Relaxed point defects in SbTeClO3 (Pnma)

Each is one defect in a periodic cell, named by the atoms that it adds and removes. Nearby atoms may have rearranged, and its site needn't be the most stable one. Unless it was free, the lattice is the bulk crystal's, which may come from another functional.

One O vacancy (Cl16O47Sb16Te16), loosely relaxed in r2SCAN+rVV10:
95
Lattice="0 10.8185 7.1973 0 10.8185 -7.1973 -11.1697 0 7.1973" pbc="T T T"
Sb -2.823 12.192 -4.155
O -4.092 10.729 -3.612
Cl -0.854 9.78 -2.918
Cl -0.863 15.187 -2.862
O -2.397 6.97 -2.201
O -2.438 12.369 -2.18
Te -0.748 6.69 -1.282
Te -0.788 12.113 -1.262
Te -0.783 17.513 -1.285
Cl -6.435 9.218 -0.685
Sb -2.715 3.96 -0.587
Sb -2.779 9.386 -0.59
Sb -2.793 14.82 -0.568
O -1.174 2.707 -0.186
O -1.496 5.458 -0.054
O -1.266 8.143 -0.121
O -1.297 13.557 -0.095
O -1.302 18.957 -0.109
O -1.542 10.873 -0.04
O -1.533 16.291 -0.036
O -9.984 11.012 0.203
Sb -8.431 12.247 0.637
Cl -4.686 6.446 0.665
Cl -4.755 11.896 0.705
Cl -4.726 17.264 0.67
Te -10.412 9.468 1.302
O -3.121 3.797 1.39
O -3.174 9.256 1.387
O -3.166 14.669 1.415
O -3.184 20.079 1.415
O -8.754 9.724 2.199
O -8.659 15.105 2.213
Te -4.78 4.088 2.291
Te -4.825 9.514 2.307
Te -4.812 14.927 2.343
Te -4.833 20.323 2.338
Cl -10.305 7.097 2.891
Sb -2.785 6.813 3.007
Sb -2.813 12.217 2.976
Sb -2.787 17.619 3.02
Cl -10.218 12.481 3.06
O -4.311 2.65 3.487
O -4.02 5.319 3.522
O -4.316 8.051 3.456
O -4.045 10.731 3.539
O -4.301 13.471 3.493
O -4.309 18.863 3.482
O -7.103 8.082 3.623
O -4.039 16.151 3.571
O -7.073 18.891 3.649
O -7.149 2.676 3.671
O -6.834 5.389 3.701
O -6.846 10.806 3.72
O -7.077 13.481 3.678
O -6.824 16.211 3.743
Sb -8.38 4.19 4.144
Sb -8.352 9.561 4.181
Sb -8.348 14.959 4.186
Cl -0.843 15.209 4.242
Cl -0.866 9.728 4.261
Te -6.466 1.422 4.915
Te -6.335 6.859 4.856
Te -6.329 12.242 4.905
Te -6.323 17.662 4.895
O -2.435 6.959 4.995
O -2.4 12.364 4.955
O -8.139 1.23 5.826
O -7.991 6.589 5.755
O -7.984 11.967 5.811
O -7.993 17.429 5.792
Te -0.762 12.026 5.856
Cl -6.414 9.169 6.491
Cl -6.415 14.577 6.531
Cl -6.628 3.773 6.63
Sb -2.824 9.365 6.629
O -1.572 10.858 7.112
O -9.783 5.295 7.228
O -9.645 8.106 7.241
O -9.644 13.602 7.221
O -9.637 19.095 7.234
O -9.868 10.82 7.287
O -9.885 16.314 7.294
Sb -8.369 6.615 7.748
Sb -8.399 12.115 7.782
Sb -8.395 17.594 7.764
Cl -4.761 11.849 7.917
Te -10.237 3.784 8.406
Te -10.39 14.849 8.446
Te -10.381 9.366 8.453
O -8.734 9.654 9.374
O -8.736 15.102 9.36
Cl -10.265 7.066 10.121
Cl -10.349 12.478 10.063
O -6.953 10.814 10.94
Sb -8.409 9.478 11.354

One O vacancy (Cl16O47Sb16Te16, charge -2), loosely relaxed in r2SCAN+rVV10:
95
Lattice="0 10.8185 7.1973 0 10.8185 -7.1973 -11.1697 0 7.1973" pbc="T T T"
Sb -2.876 12.178 -4.176
O -4.33 10.867 -3.701
Cl -0.782 9.215 -2.89
Cl -0.943 14.616 -2.886
O -2.456 11.989 -2.209
O -2.357 6.689 -2.116
Te -0.801 12.255 -1.296
Te -0.768 17.665 -1.262
Te -0.686 6.793 -1.132
Sb -2.952 4.291 -0.576
Sb -2.76 9.519 -0.605
Cl -6.385 9.78 -0.648
Sb -2.786 14.981 -0.554
O -2.043 2.566 -0.209
O -1.326 10.831 -0.117
O -1.531 13.491 -0.051
O -1.276 16.23 -0.079
O -1.365 5.409 -0.009
O -1.471 8.109 0.011
O -1.513 18.917 -0.039
O -9.602 10.798 0.107
Cl -4.732 12.559 0.647
Cl -4.668 7.067 0.712
Sb -8.296 12.251 0.72
Cl -4.71 17.862 0.754
Te -10.397 9.548 1.289
O -3.284 4.241 1.413
O -3.211 9.716 1.363
O -3.1 15.097 1.442
O -3.181 20.55 1.376
O -7.984 15.189 1.792
O -8.793 9.235 2.255
Te -4.845 9.398 2.296
Te -4.809 20.23 2.318
Te -4.914 4.028 2.366
Te -4.759 14.929 2.375
Cl -10.296 6.413 2.936
Cl -10.389 11.867 2.894
Sb -2.854 12.121 2.93
Sb -2.799 6.695 3.059
Sb -2.684 17.596 3.112
O -4.391 10.898 3.401
O -4.323 5.477 3.509
O -4.023 8.221 3.539
O -4.131 2.807 3.604
O -7.069 5.447 3.611
O -6.871 13.56 3.633
O -4.053 13.618 3.557
O -4.15 16.302 3.572
O -3.997 19.049 3.566
O -6.918 2.737 3.735
O -6.885 8.135 3.714
O -7.179 10.88 3.661
Sb -8.352 15.014 3.68
O -6.857 16.36 3.765
O -6.8 19.019 3.796
Sb -8.4 4.038 4.13
Sb -8.372 9.368 4.24
Cl -0.845 9.108 4.283
Cl -0.956 14.665 4.318
Te -6.423 12.167 4.844
Te -6.406 1.314 4.924
Te -6.375 6.688 4.908
O -2.445 11.84 4.863
O -2.439 6.588 5.045
Te -6.278 17.615 5.025
O -8.004 6.819 5.808
O -8.055 12.366 5.799
O -8.004 1.652 5.915
Te -0.885 12.359 5.878
O -7.979 17.829 5.853
Cl -6.299 4.361 6.44
Cl -6.418 9.73 6.48
Sb -2.765 9.574 6.59
Cl -6.412 15.273 6.623
O -9.685 5.011 7.007
O -1.281 10.845 7.042
O -9.669 10.591 7.185
O -9.658 16.12 7.229
O -9.937 13.396 7.312
O -9.896 18.884 7.34
O -9.972 7.806 7.365
Sb -8.446 12.085 7.761
Sb -8.415 17.594 7.812
Te -10.372 3.385 7.944
Sb -8.341 6.194 7.901
Cl -4.995 12.465 8.029
Te -10.359 9.299 8.431
Te -10.403 14.865 8.453
O -8.678 9.269 9.345
O -8.731 14.664 9.346
Cl -10.351 11.942 10.142
Cl -10.066 6.516 10.238
O -7.197 10.912 10.908
Sb -8.401 9.361 11.329

One O vacancy (Cl16O47Sb16Te16, charge -1, atomic moments summing to 0.6 μB), loosely relaxed in r2SCAN+rVV10:
95
Lattice="0 10.8185 7.1973 0 10.8185 -7.1973 -11.1697 0 7.1973" pbc="T T T"
Sb -2.806 12.041 -4.113
O -4.223 10.714 -3.621
Cl -0.907 9.607 -2.908
Cl -0.924 15.052 -2.923
O -2.415 6.794 -2.12
O -2.444 12.197 -2.137
Te -0.775 17.427 -1.277
Te -0.724 6.584 -1.214
Te -0.764 12.032 -1.248
Cl -6.442 9.646 -0.719
Sb -2.782 3.882 -0.553
Sb -2.755 9.266 -0.549
Sb -2.789 14.717 -0.55
O -1.398 2.502 -0.098
O -1.415 10.712 -0.058
O -1.417 16.123 -0.067
O -1.453 5.297 -0.049
O -1.309 7.981 -0.017
O -1.363 13.406 -0.036
O -1.37 18.787 -0.046
O -9.927 10.929 0.214
Cl -4.65 6.924 0.657
Sb -8.409 12.186 0.726
Cl -4.669 12.349 0.66
Cl -4.676 17.739 0.669
Te -10.406 9.427 1.322
O -3.147 4.043 1.435
O -3.129 9.492 1.429
O -3.13 14.914 1.438
O -3.16 20.302 1.456
O -8.544 15.023 1.918
O -8.723 9.515 2.193
Te -4.816 3.915 2.331
Te -4.807 9.32 2.311
Te -4.805 14.788 2.331
Te -4.821 20.161 2.376
Cl -10.297 6.921 2.9
Sb -2.773 6.599 3.04
Sb -2.829 12.034 2.988
Sb -2.762 17.451 3.109
Cl -10.071 12.215 3.198
O -4.219 5.308 3.521
O -4.138 8.028 3.519
O -4.245 10.718 3.502
O -4.167 13.453 3.514
O -4.17 2.63 3.566
O -7.014 5.489 3.628
O -6.916 13.566 3.642
O -4.205 16.131 3.564
O -7.017 16.291 3.592
O -4.157 18.847 3.564
O -6.994 2.74 3.723
O -6.892 8.173 3.682
O -7.015 10.88 3.663
O -6.919 18.965 3.679
Sb -8.446 14.874 3.882
Sb -8.379 4.114 4.159
Sb -8.352 9.475 4.189
Cl -0.881 9.612 4.266
Cl -0.919 15.023 4.272
Te -6.33 6.76 4.864
Te -6.362 12.192 4.862
Te -6.376 17.528 4.861
Te -6.464 1.356 4.96
O -2.45 6.786 5.032
O -2.486 12.15 4.981
O -8.061 17.687 5.733
O -7.986 6.892 5.756
O -8.007 12.299 5.789
O -8.124 1.51 5.874
Te -0.83 11.941 5.877
Cl -6.444 4.258 6.469
Cl -6.437 9.687 6.512
Cl -6.458 15.125 6.513
Sb -2.844 9.234 6.675
O -1.485 10.667 7.104
O -9.85 5.518 7.199
O -9.678 8.21 7.228
O -9.721 13.603 7.241
O -9.713 19.029 7.241
O -9.817 10.876 7.283
O -9.839 16.277 7.276
Sb -8.385 17.581 7.722
Sb -8.402 6.718 7.761
Sb -8.38 12.187 7.767
Cl -4.754 12.32 7.93
Te -10.194 3.675 8.069
Te -10.367 9.447 8.467
Te -10.398 14.867 8.47
O -8.701 9.618 9.368
O -8.721 14.986 9.362
Cl -10.211 7.038 10.125
Cl -10.335 12.396 10.086
O -7.095 10.905 10.906
Sb -8.388 9.425 11.356

One O vacancy (Cl16O47Sb16Te16, charge +1, atomic moments summing to 0.6 μB), loosely relaxed in r2SCAN+rVV10:
95
Lattice="0 10.8185 7.1973 0 10.8185 -7.1973 -11.1697 0 7.1973" pbc="T T T"
Sb -2.839 12.048 -4.142
O -4.273 10.739 -3.646
Cl -0.915 15.086 -2.992
Cl -0.901 9.671 -2.941
O -2.47 12.226 -2.164
O -2.45 6.805 -2.148
Te -0.766 6.646 -1.279
Te -0.781 12.056 -1.304
Te -0.749 17.461 -1.261
Sb -2.738 3.898 -0.56
Sb -2.791 14.756 -0.587
Sb -2.772 9.34 -0.522
Cl -6.737 9.663 -0.331
O -1.296 2.585 -0.094
O -1.373 5.32 -0.073
O -1.333 8.028 -0.062
O -1.411 10.767 -0.074
O -1.342 13.452 -0.1
O -1.437 16.159 -0.076
O -1.338 18.839 -0.043
O -9.828 10.772 0.105
Cl -4.685 6.99 0.638
Cl -4.643 17.794 0.623
Sb -8.075 11.528 0.724
Cl -4.784 12.281 0.692
Te -10.464 9.342 1.271
O -3.113 4.098 1.423
O -3.151 14.882 1.398
O -3.071 9.512 1.468
O -3.157 20.351 1.451
O -8.649 14.932 2.076
O -8.761 9.625 2.151
Te -4.794 3.958 2.295
Te -4.808 14.752 2.316
Te -4.746 9.347 2.362
Te -4.827 20.166 2.352
Cl -10.273 12.442 2.822
Cl -10.23 7.058 2.954
Sb -2.771 12.055 3.033
Sb -2.738 6.617 3.053
Sb -2.786 17.454 3.062
O -4.207 2.65 3.526
O -4.215 5.338 3.505
O -4.137 13.461 3.525
O -4.233 16.144 3.511
O -4.157 18.861 3.542
O -7.026 5.442 3.597
O -4.102 8.037 3.551
O -6.886 8.114 3.627
O -4.178 10.731 3.572
O -7.02 10.835 3.614
O -7.049 16.24 3.612
O -7.097 2.703 3.698
O -6.891 13.511 3.653
O -6.896 18.955 3.751
Sb -8.444 4.125 4.124
Sb -8.378 14.784 4.073
Sb -8.334 9.387 4.159
Cl -0.878 15.106 4.21
Cl -0.831 9.662 4.277
Te -6.305 6.701 4.819
Te -6.332 12.102 4.847
Te -6.472 1.396 4.923
Te -6.365 17.466 4.868
O -2.414 6.816 5.033
O -2.398 12.224 5.008
O -7.97 6.888 5.725
O -8.007 12.26 5.734
O -8.032 17.666 5.764
Te -0.75 11.981 5.909
O -8.033 1.492 6.015
Cl -6.407 4.311 6.439
Cl -6.449 9.681 6.463
Cl -6.509 15.102 6.506
Sb -2.818 9.296 6.675
O -1.428 10.713 7.129
O -9.737 5.381 7.203
O -9.687 8.117 7.224
O -9.791 10.798 7.235
O -9.712 13.533 7.212
O -9.88 16.204 7.261
O -9.736 18.908 7.265
Sb -8.323 6.713 7.71
Sb -8.365 12.123 7.716
Sb -8.394 17.457 7.742
Cl -4.69 12.381 7.839
Te -10.335 3.965 8.392
Te -10.363 9.405 8.429
Te -10.448 14.771 8.432
O -8.789 15.005 9.348
O -8.7 9.575 9.351
Cl -10.187 7.001 10.124
Cl -10.322 12.391 10.065
O -7.113 10.831 11.015
Sb -8.452 9.345 11.329

One O vacancy (Cl16O47Sb16Te16, charge +2), loosely relaxed in r2SCAN+rVV10:
95
Lattice="0 10.8185 7.1973 0 10.8185 -7.1973 -11.1697 0 7.1973" pbc="T T T"
Sb -2.85 12.041 -4.127
O -4.297 10.745 -3.647
Cl -0.828 9.764 -2.992
Cl -0.723 14.846 -2.963
O -2.427 6.881 -2.17
O -2.498 12.21 -2.137
Te -0.756 6.692 -1.295
Te -0.79 12.112 -1.312
Te -0.794 17.501 -1.263
Sb -2.713 3.954 -0.552
Sb -2.752 9.409 -0.535
Sb -2.82 14.786 -0.536
Cl -6.678 9.679 -0.401
O -1.223 2.682 -0.11
O -1.304 8.102 -0.099
O -1.358 10.796 -0.073
O -1.37 13.473 -0.08
O -1.418 16.169 -0.078
O -1.395 18.865 -0.06
O -1.406 5.422 -0.043
O -9.743 10.621 -0.045
Cl -4.687 17.817 0.635
Cl -4.687 7.007 0.687
Sb -8.102 11.524 0.69
Cl -4.752 12.346 0.691
Te -10.461 9.318 1.209
O -3.102 4.094 1.437
O -3.152 14.937 1.432
O -3.16 20.369 1.447
O -3.071 9.546 1.458
O -8.786 9.633 2.129
Cl -10.406 12.49 2.184
Te -4.802 3.938 2.282
Te -4.75 9.398 2.346
Te -4.84 20.178 2.33
Te -4.807 14.782 2.363
O -8.825 14.984 2.356
Cl -10.231 7.044 2.95
Sb -2.826 6.661 3.019
Sb -2.749 12.096 3.042
Sb -2.786 17.489 3.044
O -4.203 2.663 3.538
O -4.275 5.355 3.485
O -4.215 16.179 3.543
O -4.174 18.877 3.528
O -7.062 5.425 3.587
O -6.916 8.098 3.6
O -4.114 8.099 3.571
O -7.057 10.837 3.607
O -4.182 10.78 3.556
O -4.106 13.494 3.558
O -7.058 2.724 3.714
O -6.889 13.517 3.69
O -6.996 16.262 3.678
O -6.904 18.984 3.776
Sb -8.461 4.096 4.126
Sb -8.364 9.37 4.132
Cl -0.891 15.135 4.23
Cl -0.81 9.508 4.299
Sb -8.265 14.824 4.328
Te -6.333 6.688 4.786
Te -6.323 12.068 4.846
Te -6.464 1.393 4.922
Te -6.318 17.536 4.897
O -2.449 6.683 5.012
O -2.349 12.212 5.017
O -8.017 6.864 5.694
O -7.989 12.278 5.751
O -8.002 17.634 5.785
Te -0.71 12.047 5.948
O -8.04 1.507 5.987
Cl -6.471 9.662 6.434
Cl -6.474 4.362 6.498
Cl -6.424 15.074 6.519
Sb -2.822 9.391 6.666
O -1.409 10.768 7.146
O -9.709 10.73 7.213
O -9.74 13.465 7.232
O -9.838 16.134 7.243
O -9.727 5.254 7.329
O -9.732 8.018 7.27
O -9.773 18.808 7.262
Sb -8.276 6.651 7.656
Sb -8.341 12.109 7.728
Cl -4.681 12.356 7.842
Sb -8.392 17.42 7.76
Te -10.379 9.399 8.391
Te -10.45 14.747 8.428
Te -10.542 4.419 8.865
O -8.766 9.375 9.408
O -8.793 14.944 9.351
Cl -10.515 6.666 10.032
Cl -10.311 12.292 10.069
O -7.15 10.872 10.966
Sb -8.439 9.406 11.387
